Relaxed structures from a DFT study of Hf(HCl)NCl adsorbed on Hf/N-terminated HfN(100)

They can include metastable forms and reference structures, such as a clean host or a free molecule. Learned potentials proposed many of the starting structures, and made any amorphous part.

A slab (Cl2HHf41N41), relaxed in rev-vdW-DF2 with the first 40 atoms held:
85
Lattice="10.1277 0 0 0 10.1277 0 0 0 25" pbc="T T F"
N 0.01 0 6
Hf 5.074 0 6
N 3.048 1.013 6
Hf 8.112 1.013 6
Hf 1.023 2.026 6
N 6.087 2.026 6
Hf 4.061 3.038 6
N 9.125 3.038 6
N 2.035 4.051 6
Hf 7.099 4.051 6
Hf 0.01 5.064 6
N 5.074 5.064 6
Hf 3.048 6.077 6
N 8.112 6.077 6
N 1.023 7.089 6
Hf 6.087 7.089 6
N 4.061 8.102 6
Hf 9.125 8.102 6
Hf 2.035 9.115 6
N 7.099 9.115 6
Hf 0.01 0 8.265
N 5.074 0 8.265
Hf 3.048 1.013 8.265
N 8.112 1.013 8.265
N 1.023 2.026 8.265
Hf 6.087 2.026 8.265
N 4.061 3.038 8.265
Hf 9.125 3.038 8.265
Hf 2.035 4.051 8.265
N 7.099 4.051 8.265
N 0.01 5.064 8.265
Hf 5.074 5.064 8.265
N 3.048 6.077 8.265
Hf 8.112 6.077 8.265
Hf 1.023 7.089 8.265
N 6.087 7.089 8.265
Hf 4.061 8.102 8.265
N 9.125 8.102 8.265
N 2.035 9.115 8.265
Hf 7.099 9.115 8.265
Hf 8.114 1.013 10.507
Hf 1.037 2.048 10.51
Hf 4.038 3.075 10.519
Hf 7.084 4.065 10.525
Hf 0.049 5.063 10.522
Hf 6.058 7.076 10.526
Hf 9.141 8.086 10.528
Hf 2.042 9.086 10.524
N 7.103 9.111 10.549
Hf 5.062 10.112 10.522
N 0.015 0.006 10.562
N 3.049 1.016 10.557
N 6.077 2.023 10.559
N 9.124 3.041 10.562
N 2.036 4.054 10.584
N 5.066 5.065 10.568
Hf 3.044 6.069 10.62
N 8.117 6.076 10.565
N 1.027 7.082 10.569
N 4.056 8.092 10.565
Hf 10.126 0.007 12.701
Hf 3.055 0.997 12.696
Hf 6.092 2.003 12.699
Hf 9.095 3.032 12.701
Hf 8.107 6.08 12.708
Hf 7.111 9.115 12.699
N 5.089 0.033 12.817
N 8.116 1.01 12.843
N 1.006 1.996 12.803
N 4.077 3.003 12.758
Hf 5.146 5.034 12.808
N 10.102 5.052 12.76
Hf 0.958 7.131 12.809
N 6.104 7.096 12.802
Hf 4.109 8.183 12.801
N 2.02 9.134 12.799
N 7.111 4.043 12.862
N 3.057 6.09 12.854
N 9.11 8.102 12.868
Hf 1.997 3.976 13.081
N 2.169 4.325 15
Hf 3.029 6.035 14.979
Cl 4.203 8.378 15.446
Cl 3.04 6.064 17.765
H 3.615 7.227 17.872

A slab (Cl2HHf41N41), relaxed in rev-vdW-DF2 with the first 40 atoms held:
85
Lattice="10.1277 0 0 0 10.1277 0 0 0 25" pbc="T T F"
N 0.01 0 6
Hf 5.074 0 6
N 3.048 1.013 6
Hf 8.112 1.013 6
Hf 1.023 2.026 6
N 6.087 2.026 6
Hf 4.061 3.038 6
N 9.125 3.038 6
N 2.035 4.051 6
Hf 7.099 4.051 6
Hf 0.01 5.064 6
N 5.074 5.064 6
Hf 3.048 6.077 6
N 8.112 6.077 6
N 1.023 7.089 6
Hf 6.087 7.089 6
N 4.061 8.102 6
Hf 9.125 8.102 6
Hf 2.035 9.115 6
N 7.099 9.115 6
Hf 0.01 0 8.265
N 5.074 0 8.265
Hf 3.048 1.013 8.265
N 8.112 1.013 8.265
N 1.023 2.026 8.265
Hf 6.087 2.026 8.265
N 4.061 3.038 8.265
Hf 9.125 3.038 8.265
Hf 2.035 4.051 8.265
N 7.099 4.051 8.265
N 0.01 5.064 8.265
Hf 5.074 5.064 8.265
N 3.048 6.077 8.265
Hf 8.112 6.077 8.265
Hf 1.023 7.089 8.265
N 6.087 7.089 8.265
Hf 4.061 8.102 8.265
N 9.125 8.102 8.265
N 2.035 9.115 8.265
Hf 7.099 9.115 8.265
Hf 8.105 1.01 10.528
Hf 1.02 2.024 10.51
Hf 4.075 3.065 10.508
Hf 7.081 4.085 10.525
Hf 10.12 5.076 10.525
Hf 3.087 6.084 10.521
Hf 9.101 8.091 10.522
Hf 2.048 9.105 10.519
Hf 5.071 10.109 10.514
N 3.05 1.024 10.558
N 6.083 2.032 10.557
N 9.117 3.042 10.556
N 2.033 4.056 10.558
N 5.071 5.06 10.583
N 8.11 6.077 10.558
N 1.03 7.089 10.562
Hf 6.08 7.069 10.631
N 4.07 8.097 10.587
N 7.09 9.105 10.578
N 0.008 10.121 10.551
Hf 0.017 0.003 12.703
Hf 3.036 1.026 12.701
Hf 6.087 2.017 12.697
Hf 9.125 3.02 12.7
Hf 2.006 4.047 12.696
Hf 1.024 7.096 12.702
N 5.062 0.038 12.79
N 1.021 2.026 12.847
N 4.04 3.017 12.801
N 7.108 4.034 12.779
N 0.033 5.055 12.817
N 3.007 6.071 12.756
Hf 8.189 6.071 12.795
N 9.134 8.122 12.8
Hf 4.023 8.171 12.819
Hf 7.11 9.192 12.756
N 8.111 1.03 12.865
N 6.107 7.068 12.902
N 2.025 9.123 12.856
Hf 5.018 4.998 13.024
N 5.072 5.339 14.998
Hf 5.966 6.981 15.058
Cl 8.341 6.228 15.448
Cl 4.691 8.451 16.758
H 4.89 8.08 18.078

A slab (Cl2HHf41N41), relaxed in rev-vdW-DF2 with the first 40 atoms held:
85
Lattice="10.1277 0 0 0 10.1277 0 0 0 25" pbc="T T F"
N 0.01 0 6
Hf 5.074 0 6
N 3.048 1.013 6
Hf 8.112 1.013 6
Hf 1.023 2.026 6
N 6.087 2.026 6
Hf 4.061 3.038 6
N 9.125 3.038 6
N 2.035 4.051 6
Hf 7.099 4.051 6
Hf 0.01 5.064 6
N 5.074 5.064 6
Hf 3.048 6.077 6
N 8.112 6.077 6
N 1.023 7.089 6
Hf 6.087 7.089 6
N 4.061 8.102 6
Hf 9.125 8.102 6
Hf 2.035 9.115 6
N 7.099 9.115 6
Hf 0.01 0 8.265
N 5.074 0 8.265
Hf 3.048 1.013 8.265
N 8.112 1.013 8.265
N 1.023 2.026 8.265
Hf 6.087 2.026 8.265
N 4.061 3.038 8.265
Hf 9.125 3.038 8.265
Hf 2.035 4.051 8.265
N 7.099 4.051 8.265
N 0.01 5.064 8.265
Hf 5.074 5.064 8.265
N 3.048 6.077 8.265
Hf 8.112 6.077 8.265
Hf 1.023 7.089 8.265
N 6.087 7.089 8.265
Hf 4.061 8.102 8.265
N 9.125 8.102 8.265
N 2.035 9.115 8.265
Hf 7.099 9.115 8.265
Hf 8.116 1.015 10.51
Hf 1.03 2.028 10.528
Hf 4.064 3.057 10.514
Hf 7.087 4.061 10.519
Hf 0.034 5.075 10.522
Hf 6.048 7.082 10.521
Hf 9.142 8.09 10.525
Hf 2.054 9.081 10.525
Hf 5.06 10.101 10.508
N 3.052 1.007 10.557
N 6.085 2.015 10.558
N 9.127 3.045 10.551
N 2.045 4.061 10.578
N 5.065 5.069 10.587
Hf 3.055 6.097 10.631
N 8.105 6.077 10.562
N 1.025 7.089 10.558
N 4.064 8.106 10.583
N 7.102 9.11 10.558
N 0.018 10.124 10.556
Hf 0.011 0.018 12.7
Hf 3.048 1.021 12.697
Hf 6.099 2.012 12.701
Hf 9.118 3.035 12.703
Hf 8.111 6.07 12.702
Hf 7.129 9.119 12.696
N 5.096 0.022 12.801
N 8.114 1.013 12.847
N 4.072 3 12.791
Hf 2.024 3.973 12.755
N 0.001 5.044 12.8
Hf 5.112 4.995 12.819
Hf 0.947 7.095 12.796
N 6.129 7.095 12.756
N 9.102 8.111 12.818
N 2.027 9.132 12.779
N 1.024 2.008 12.865
N 7.111 4.043 12.857
N 3.029 6.097 12.903
Hf 4.117 8.168 13.024
N 4.063 7.828 14.998
Hf 3.173 6.185 15.059
Cl 0.796 6.936 15.448
Cl 4.476 4.708 16.727
H 4.288 5.064 18.055
